Relaxed structures from a DFT study of InMe3 adsorbed on fluorinated bixbyite Y2O3(111), with 3.1 bridging F per nm²

They can include metastable forms and reference structures, such as a clean host or a free molecule. Learned potentials proposed many of the starting structures, and made any amorphous part.

A slab (C3F12H9InO66Y48), relaxed in r2SCAN+rVV10 with the first 43 atoms held:
139
Lattice="14.9658 0 0 -7.4829 12.9608 0 0 0 30" pbc="T T F"
F 4.047 0.017 5.001
F 12.923 3.493 5
F 5.474 9.456 5.006
F 0.049 6.609 5.212
F -1.782 9.61 5.212
F 1.732 9.696 5.212
O 3.622 6.319 5.573
O -3.82 6.661 5.574
O 0.197 12.935 5.573
O 10.936 0.109 5.799
O 9.258 3.16 5.781
O 2.113 3.43 5.799
O 5.593 3.358 5.781
O 7.597 6.435 5.781
O 9.4 9.412 5.8
Y -1.974 5.538 6.064
Y 3.67 8.479 6.064
Y -1.698 11.896 6.064
Y 3.773 2.04 6.223
Y 7.346 2.067 6.154
Y 11.31 2.242 6.223
Y 9.499 5.325 6.154
Y 5.602 5.561 6.154
Y 7.366 8.671 6.223
Y 0 8.637 6.348
Y 1.764 5.469 6.401
Y -3.626 8.694 6.401
Y 1.86 11.75 6.401
Y 0.272 2.369 6.498
Y -5.563 11.536 6.499
Y 5.291 12.004 6.497
O 1.866 0.789 6.745
O 13.347 1.215 6.743
O 7.237 10.947 6.746
O 5.519 0.789 7.097
O 11.52 4.381 7.097
O -0.263 4.499 7.071
O 5.409 7.783 7.095
O 3.713 10.479 7.072
O -3.451 10.934 7.072
O -1.658 7.551 7.281
O 1.77 7.746 7.28
O -0.112 10.617 7.281
O 7.583 2.308 8.303
O 5.693 5.229 8.298
O 9.158 5.39 8.295
O 11.038 1.943 8.462
O 3.649 2.419 8.463
O 7.755 8.58 8.452
O 2.031 5.157 8.619
O -4.044 8.619 8.615
O 1.998 12.154 8.617
O 0.254 2.144 8.72
O -5.742 11.665 8.723
O 5.503 12.102 8.714
Y 2.117 0.929 9.091
Y 13.099 1.364 9.091
Y 7.234 10.653 9.093
Y 5.634 1.335 9.191
Y 10.989 4.206 9.186
Y 5.818 7.406 9.185
Y 0.004 4.329 9.302
Y 7.478 4.313 9.348
Y -3.733 10.778 9.313
Y 3.737 10.795 9.291
Y 9.322 7.298 9.441
Y 9.147 1.226 9.466
Y 3.964 4.427 9.456
Y 1.864 7.294 9.521
Y -2.125 7.69 9.508
Y 0.238 10.95 9.509
O -0.245 6.494 9.893
O 1.978 9.52 9.892
O -1.732 9.909 9.876
O 4.031 0.002 10.009
O 12.941 3.48 9.991
O 5.484 9.456 9.981
O 7.207 0.073 10.198
O 11.295 6.205 10.159
O 3.919 6.688 10.173
O 5.779 3.225 10.368
O 9.279 3.391 10.376
O 7.372 6.323 10.368
O 13.192 0.877 11.32
O 1.656 1.089 11.329
O 7.607 10.981 11.32
O 0.273 4.152 11.529
O 3.439 4.255 11.548
O 9.429 7.851 11.515
O 3.799 11.134 11.489
O 9.562 0.842 11.572
O -3.991 10.634 11.567
O -1.893 7.824 11.826
O 0.217 10.693 11.812
O 1.611 7.465 11.854
Y -0.258 6.277 12.125
Y 2.193 9.669 12.135
Y -1.885 10.004 12.137
Y -1.756 3.169 12.199
Y 5.627 9.853 12.186
Y -3.911 12.902 12.191
Y 7.478 12.954 12.249
Y 3.632 6.416 12.405
Y -3.791 6.587 12.4
Y 0.17 12.935 12.417
Y 11.345 0.144 12.537
Y 9.372 3.074 12.527
Y 5.45 3.324 12.516
Y 7.613 6.571 12.518
Y 1.959 3.099 12.556
Y 9.175 9.692 12.557
O -2.107 5.206 12.802
O 4.015 8.558 12.8
O 7.364 2.21 12.852
O 9.367 5.273 12.877
O 5.686 5.492 12.881
O -1.936 12.201 12.896
O 7.275 8.672 13.05
O 3.806 1.954 13.055
O 11.367 2.305 13.053
F -0.053 2.029 13.389
F 5.757 11.896 13.397
F -5.717 11.985 13.369
F 2.108 11.876 13.486
F 1.969 5.179 13.591
F -4.148 8.53 13.66
H -0.304 9.396 14.165
H -1.98 8.866 14.55
C -1.186 9.581 14.797
H 7.454 0.989 15.02
In -1.763 11.751 15.054
H 0.928 12.49 15.409
H 3.312 0.058 15.497
C 7.455 0.033 15.555
H -4.413 11.272 15.701
H -0.866 9.316 15.808
C -3.733 12.101 15.896
H 7.367 0.28 16.614
H -3.641 12.219 16.977

A slab (C3F12H9InO66Y48), relaxed in r2SCAN+rVV10 with the first 43 atoms held:
139
Lattice="14.9658 0 0 -7.4829 12.9608 0 0 0 30" pbc="T T F"
F 4.047 0.017 5.001
F 12.923 3.493 5
F 5.474 9.456 5.006
F 0.049 6.609 5.212
F -1.782 9.61 5.212
F 1.732 9.696 5.212
O 3.622 6.319 5.573
O -3.82 6.661 5.574
O 0.197 12.935 5.573
O 10.936 0.109 5.799
O 9.258 3.16 5.781
O 2.113 3.43 5.799
O 5.593 3.358 5.781
O 7.597 6.435 5.781
O 9.4 9.412 5.8
Y -1.974 5.538 6.064
Y 3.67 8.479 6.064
Y -1.698 11.896 6.064
Y 3.773 2.04 6.223
Y 7.346 2.067 6.154
Y 11.31 2.242 6.223
Y 9.499 5.325 6.154
Y 5.602 5.561 6.154
Y 7.366 8.671 6.223
Y 0 8.637 6.348
Y 1.764 5.469 6.401
Y -3.626 8.694 6.401
Y 1.86 11.75 6.401
Y 0.272 2.369 6.498
Y -5.563 11.536 6.499
Y 5.291 12.004 6.497
O 1.866 0.789 6.745
O 13.347 1.215 6.743
O 7.237 10.947 6.746
O 5.519 0.789 7.097
O 11.52 4.381 7.097
O -0.263 4.499 7.071
O 5.409 7.783 7.095
O 3.713 10.479 7.072
O -3.451 10.934 7.072
O -1.658 7.551 7.281
O 1.77 7.746 7.28
O -0.112 10.617 7.281
O 7.571 2.325 8.302
O 5.676 5.224 8.31
O 9.161 5.404 8.299
O 11.034 1.948 8.456
O 3.65 2.428 8.472
O 7.757 8.581 8.457
O 2.042 5.148 8.626
O -4.036 8.614 8.615
O 1.999 12.155 8.611
O 0.249 2.137 8.718
O -5.749 11.671 8.72
O 5.503 12.101 8.712
Y 2.115 0.938 9.101
Y 13.092 1.364 9.088
Y 7.232 10.654 9.092
Y 5.633 1.346 9.191
Y 10.986 4.211 9.184
Y 5.819 7.406 9.187
Y 0.008 4.318 9.3
Y -3.738 10.783 9.289
Y 3.735 10.806 9.293
Y 7.473 4.322 9.353
Y 9.143 1.23 9.453
Y 3.961 4.418 9.508
Y 1.868 7.291 9.508
Y 9.331 7.306 9.455
Y -2.104 7.686 9.516
Y 0.237 10.945 9.503
O -0.231 6.477 9.889
O 1.98 9.524 9.869
O -1.743 9.914 9.88
O 4.027 0.007 9.985
O 12.937 3.483 9.981
O 5.477 9.457 9.99
O 7.207 0.063 10.164
O 11.311 6.212 10.172
O 3.922 6.676 10.184
O 5.782 3.231 10.407
O 9.273 3.401 10.37
O 7.387 6.339 10.366
O 13.175 0.868 11.307
O 7.61 10.979 11.318
O 1.667 1.116 11.356
O 9.557 0.849 11.542
O 0.276 4.106 11.521
O 9.452 7.853 11.546
O -4.034 10.65 11.513
O 3.772 11.133 11.508
O 3.433 4.236 11.637
O 1.627 7.494 11.803
O -1.832 7.823 11.843
O 0.213 10.654 11.829
Y -0.204 6.244 12.134
Y 2.18 9.652 12.109
Y -1.936 10.027 12.111
Y -1.777 3.163 12.186
Y 5.622 9.859 12.197
Y -3.877 12.852 12.166
Y 7.472 12.959 12.236
Y 3.63 6.442 12.396
Y -3.745 6.601 12.401
Y 0.111 12.919 12.387
Y 11.309 0.151 12.542
Y 9.366 3.071 12.519
Y 7.641 6.589 12.516
Y 1.906 3.105 12.635
Y 5.484 3.364 12.576
Y 9.178 9.715 12.554
O -2.08 5.206 12.802
O 5.701 5.538 12.838
O 4.012 8.567 12.82
O -1.932 12.173 12.787
O 7.369 2.193 12.867
O 9.392 5.281 12.879
O 3.825 1.922 13.103
O 11.352 2.309 13.051
O 7.287 8.689 13.057
F -0.134 2.005 13.361
F 5.754 11.899 13.39
F -5.71 11.986 13.38
F 1.771 5.355 13.475
F -3.951 8.686 13.565
F 2.018 12.018 13.551
H 1.624 3.883 15.149
H 6.455 2.971 15.167
H 5.341 4.366 15.157
In 3.833 1.943 15.311
H -2.824 12.295 15.257
H 0.991 2.241 15.44
C 1.842 2.905 15.592
C 5.508 3.359 15.557
H -4.505 12.34 15.838
C -3.527 12.819 15.907
H 5.647 3.488 16.633
H 1.875 3.112 16.667
H -3.175 12.732 16.935

The free adsorbate (C3H9In), relaxed in r2SCAN+rVV10:
13
C3H9In
In -0.005 -0.006 -0.008
C -2.052 0.569 0.421
H -2.285 0.319 1.459
H -2.753 0.028 -0.214
H -2.204 1.64 0.291
C 1.574 1.475 0.127
H 1.499 2.027 1.065
H 1.467 2.196 -0.686
H 2.563 1.024 0.059
C 0.474 -2.049 -0.557
H 1.124 -2.491 0.2
H -0.418 -2.666 -0.653
H 1.017 -2.064 -1.503
